Relaxed structures: Pnma GeS(001) on Pna21 CdP2(100)

3 cells of GeS(001) on 4 of CdP2(100), with [100] along [001]; the film is strained by +0.0% and −1.7% in the plane and +0.4% along its normal. The learned potential PET-MAD placed the film on the substrate, for up to three pairs of terminations. DFT then relaxed up to 6 Å on each side of the interface, with the rest of the substrate held and the rest of the film rigid, and the same atoms of each slab alone.

The interface (32 Cd, 60 Ge, 64 P and 60 S atoms), relaxed in r2SCAN+rVV10:
216
Lattice="10.3401 0 0 0 10.8047 0 0 0 56" pbc="T T F"
P 4.522 2.499 7.197
P 9.692 2.499 7.197
P 4.522 7.901 7.197
P 9.692 7.901 7.197
Cd 2.795 0.645 7.482
Cd 7.965 0.645 7.482
Cd 2.795 6.047 7.482
Cd 7.965 6.047 7.482
P 3.411 3.843 8.489
P 8.581 3.843 8.489
P 3.411 9.245 8.489
P 8.581 9.245 8.489
P 0.71 1.497 8.641
P 5.88 1.497 8.641
P 0.71 6.899 8.641
P 5.88 6.899 8.641
P 1.788 3.017 9.747
P 6.958 3.017 9.747
P 1.788 8.42 9.747
P 6.958 8.42 9.747
Cd 0.014 4.845 10.088
Cd 5.185 4.845 10.088
Cd 0.014 10.248 10.088
Cd 5.185 10.248 10.088
Cd 2.588 2.16 11.981
Cd 7.758 2.16 11.981
Cd 2.588 7.562 11.981
Cd 7.758 7.562 11.981
P 4.375 0.318 12.316
P 9.545 0.318 12.316
P 4.375 5.72 12.316
P 9.545 5.72 12.316
P 3.357 4.176 13.44
P 8.527 4.176 13.44
P 3.357 9.579 13.44
P 8.527 9.579 13.44
P 0.772 1.226 13.564
P 5.942 1.226 13.564
P 0.772 6.628 13.564
P 5.942 6.628 13.564
P 1.79 5.085 14.688
P 6.96 5.085 14.688
P 1.79 10.487 14.688
P 6.96 10.487 14.688
Cd 0.003 3.242 15.023
Cd 5.173 3.242 15.023
Cd 0.003 8.645 15.023
Cd 5.173 8.645 15.023
Cd 2.588 0.541 16.941
Cd 7.758 0.541 16.941
Cd 2.588 5.944 16.941
Cd 7.758 5.944 16.941
P 4.375 2.384 17.275
P 9.545 2.384 17.275
P 4.375 7.786 17.275
P 9.545 7.786 17.275
P 3.357 3.927 18.399
P 8.527 3.927 18.399
P 3.357 9.33 18.399
P 8.527 9.33 18.399
P 0.772 1.475 18.524
P 5.942 1.475 18.524
P 0.772 6.878 18.524
P 5.942 6.878 18.524
P 1.79 3.019 19.647
P 6.96 3.019 19.647
P 1.79 8.421 19.647
P 6.96 8.421 19.647
Cd 0.003 4.861 19.982
Cd 5.173 4.861 19.982
Cd 0.003 10.264 19.982
Cd 5.173 10.264 19.982
Cd 2.585 7.507 21.827
Cd 2.565 2.141 21.911
Cd 7.788 2.167 21.927
Cd 7.739 7.583 21.919
P 4.38 0.339 22.21
P 9.504 5.709 22.218
P 4.391 5.759 22.209
P 9.579 0.297 22.291
P 3.396 9.495 23.207
P 3.323 4.228 23.285
P 8.496 4.195 23.413
P 0.708 6.713 23.419
P 8.447 9.609 23.395
P 5.958 1.194 23.5
P 5.979 6.602 23.521
P 0.84 1.165 23.57
P 1.741 5.171 24.528
P 1.755 10.2 24.469
Cd 5.323 3.334 24.705
P 7.062 5.211 24.793
Cd 5.403 8.759 24.817
P 7.102 10.67 24.783
Cd 10.313 3.203 24.974
Cd 10.09 8.49 25.1
Ge 3.347 6.132 26.108
Ge 2.778 2.658 26.307
Ge 3.286 10.212 26.31
S 9.222 2.784 27.205
S 9.514 6.459 27.224
S 2.515 8.127 27.339
S 9.422 9.837 27.284
S 2.555 4.473 27.655
S 2.294 0.996 27.775
Ge 4.928 8.127 28.037
Ge 5.519 0.999 28.415
Ge 5.428 4.498 28.394
Ge 10.03 0.934 28.554
Ge 10.001 4.614 28.588
Ge 10.024 8.12 28.822
S 4.636 9.911 29.62
S 7.646 0.942 29.719
S 7.667 4.568 29.716
S 4.646 6.381 29.669
S 7.694 8.14 29.707
S 4.714 2.744 29.881
Ge 2.193 6.341 30.233
Ge 2.188 9.948 30.233
Ge 2.253 2.759 30.253
Ge 7.403 6.397 31.313
Ge 7.395 9.883 31.311
Ge 7.403 2.77 31.353
S 2.541 0.931 31.823
S 2.538 4.57 31.847
S 2.537 8.148 31.812
S 9.77 2.74 31.88
S 9.766 6.336 31.906
S 9.757 9.958 31.903
Ge 4.904 0.941 32.458
Ge 4.904 4.543 32.458
Ge 4.904 8.145 32.458
Ge 10.071 0.94 33.503
Ge 10.071 4.542 33.503
Ge 10.071 8.143 33.503
S 7.713 0.955 34.125
S 4.598 2.748 34.052
S 7.713 4.556 34.125
S 4.598 6.35 34.052
S 7.713 8.158 34.125
S 4.598 9.952 34.052
Ge 2.241 2.753 34.67
Ge 2.241 6.355 34.67
Ge 2.241 9.956 34.67
Ge 7.413 2.755 35.716
Ge 7.413 6.356 35.716
Ge 7.413 9.958 35.716
S 2.545 0.951 36.262
S 9.772 2.746 36.337
S 2.545 4.553 36.262
S 9.772 6.347 36.337
S 2.545 8.155 36.262
S 9.772 9.949 36.337
Ge 4.904 0.941 36.886
Ge 4.904 4.543 36.886
Ge 4.904 8.145 36.886
Ge 10.071 0.94 37.932
Ge 10.071 4.542 37.932
Ge 10.071 8.143 37.932
S 4.598 2.748 38.48
S 4.598 6.35 38.48
S 4.598 9.952 38.48
S 7.713 0.955 38.554
S 7.713 4.556 38.554
S 7.713 8.158 38.554
Ge 2.241 2.753 39.099
Ge 2.241 6.355 39.099
Ge 2.241 9.956 39.099
Ge 7.413 2.755 40.144
Ge 7.413 6.356 40.144
Ge 7.413 9.958 40.144
S 2.545 0.951 40.691
S 2.545 4.553 40.691
S 2.545 8.155 40.691
S 9.772 2.746 40.765
S 9.772 6.347 40.765
S 9.772 9.949 40.765
Ge 4.904 0.941 41.315
Ge 4.904 4.543 41.315
Ge 4.904 8.145 41.315
Ge 10.071 0.94 42.36
Ge 10.071 4.542 42.36
Ge 10.071 8.143 42.36
S 4.598 2.748 42.909
S 4.598 6.35 42.909
S 4.598 9.952 42.909
S 7.728 0.948 43.037
S 7.728 4.549 43.037
S 7.728 8.151 43.037
Ge 2.26 2.748 43.617
Ge 2.26 6.35 43.617
Ge 2.26 9.951 43.617
Ge 7.38 2.747 44.621
Ge 7.38 6.349 44.621
Ge 7.38 9.951 44.621
S 2.57 0.949 45.206
S 2.57 4.551 45.206
S 2.57 8.152 45.206
S 9.744 2.75 45.347
S 9.744 6.351 45.347
S 9.744 9.953 45.347
Ge 4.927 0.953 45.821
Ge 4.927 4.554 45.821
Ge 4.927 8.156 45.821
Ge 10.057 0.95 46.921
Ge 10.057 4.551 46.921
Ge 10.057 8.153 46.921
S 7.625 0.955 47.441
S 4.572 2.755 47.409
S 7.625 4.556 47.441
S 4.572 6.357 47.409
S 7.625 8.158 47.441
S 4.572 9.959 47.409
Ge 6.625 2.757 48.706
Ge 6.625 6.358 48.706
Ge 6.625 9.96 48.706

The strained slab of Pnma GeS(001) alone (60 Ge and 60 S atoms), relaxed in r2SCAN+rVV10:
120
Lattice="10.3401 0 0 0 10.8047 0 0 0 35.84" pbc="T T F"
Ge 1.507 2.752 6.699
Ge 1.506 6.353 6.699
Ge 1.505 9.953 6.699
S 9.774 2.75 7.94
S 9.771 6.352 7.94
S 9.772 9.953 7.94
S 2.463 0.949 7.994
S 2.463 4.553 7.995
S 2.463 8.153 7.995
Ge 4.91 0.948 8.472
Ge 4.91 4.549 8.472
Ge 4.91 8.151 8.472
Ge 10.13 0.949 9.539
Ge 10.13 4.551 9.538
Ge 10.129 8.152 9.539
S 4.617 2.748 10.048
S 4.616 6.35 10.047
S 4.616 9.952 10.047
S 7.769 0.947 10.123
S 7.769 4.549 10.123
S 7.769 8.149 10.123
Ge 2.217 2.748 10.733
Ge 2.217 6.349 10.733
Ge 2.216 9.951 10.733
Ge 7.457 2.748 11.717
Ge 7.456 6.349 11.718
Ge 7.458 9.95 11.717
S 2.579 0.947 12.31
S 2.579 4.548 12.31
S 2.579 8.15 12.31
S 9.799 2.743 12.421
S 9.798 6.345 12.421
S 9.8 9.947 12.421
Ge 4.931 0.941 12.969
Ge 4.931 4.542 12.969
Ge 4.931 8.144 12.969
Ge 10.099 0.939 14.014
Ge 10.099 4.541 14.014
Ge 10.099 8.142 14.014
S 7.74 0.954 14.637
S 4.626 2.748 14.563
S 7.74 4.556 14.637
S 4.626 6.349 14.563
S 7.74 8.157 14.637
S 4.626 9.951 14.563
Ge 2.268 2.752 15.182
Ge 2.268 6.354 15.182
Ge 2.268 9.956 15.182
Ge 7.44 2.754 16.227
Ge 7.44 6.356 16.227
Ge 7.44 9.957 16.227
S 2.572 0.951 16.774
S 9.799 2.745 16.848
S 2.572 4.552 16.774
S 9.799 6.346 16.848
S 2.572 8.154 16.774
S 9.799 9.948 16.848
Ge 4.931 0.941 17.398
Ge 4.931 4.542 17.398
Ge 4.931 8.144 17.398
Ge 10.099 0.939 18.443
Ge 10.099 4.541 18.443
Ge 10.099 8.142 18.443
S 4.626 2.748 18.992
S 4.626 6.349 18.992
S 4.626 9.951 18.992
S 7.74 0.954 19.065
S 7.74 4.556 19.065
S 7.74 8.157 19.065
Ge 2.268 2.752 19.611
Ge 2.268 6.354 19.611
Ge 2.268 9.956 19.611
Ge 7.44 2.754 20.656
Ge 7.44 6.356 20.656
Ge 7.44 9.957 20.656
S 2.572 0.951 21.203
S 2.572 4.552 21.203
S 2.572 8.154 21.203
S 9.799 2.745 21.277
S 9.799 6.346 21.277
S 9.799 9.948 21.277
Ge 4.931 0.941 21.826
Ge 4.931 4.542 21.826
Ge 4.931 8.144 21.826
Ge 10.099 0.939 22.872
Ge 10.099 4.541 22.872
Ge 10.099 8.142 22.872
S 4.626 2.748 23.421
S 4.626 6.349 23.421
S 4.626 9.951 23.421
S 7.755 0.947 23.548
S 7.755 4.549 23.548
S 7.755 8.15 23.548
Ge 2.287 2.748 24.129
Ge 2.287 6.349 24.129
Ge 2.287 9.951 24.129
Ge 7.407 2.747 25.133
Ge 7.407 6.348 25.133
Ge 7.407 9.95 25.133
S 2.597 0.948 25.718
S 2.597 4.55 25.718
S 2.597 8.151 25.718
S 9.771 2.749 25.858
S 9.771 6.35 25.858
S 9.771 9.952 25.858
Ge 4.954 0.952 26.332
Ge 4.954 4.553 26.332
Ge 4.954 8.155 26.332
Ge 10.084 0.949 27.433
Ge 10.084 4.551 27.433
Ge 10.084 8.152 27.433
S 4.6 2.755 27.92
S 4.6 6.356 27.92
S 4.6 9.958 27.92
S 7.652 0.954 27.952
S 7.652 4.556 27.952
S 7.652 8.157 27.952
Ge 6.653 2.756 29.218
Ge 6.653 6.357 29.218
Ge 6.653 9.959 29.218
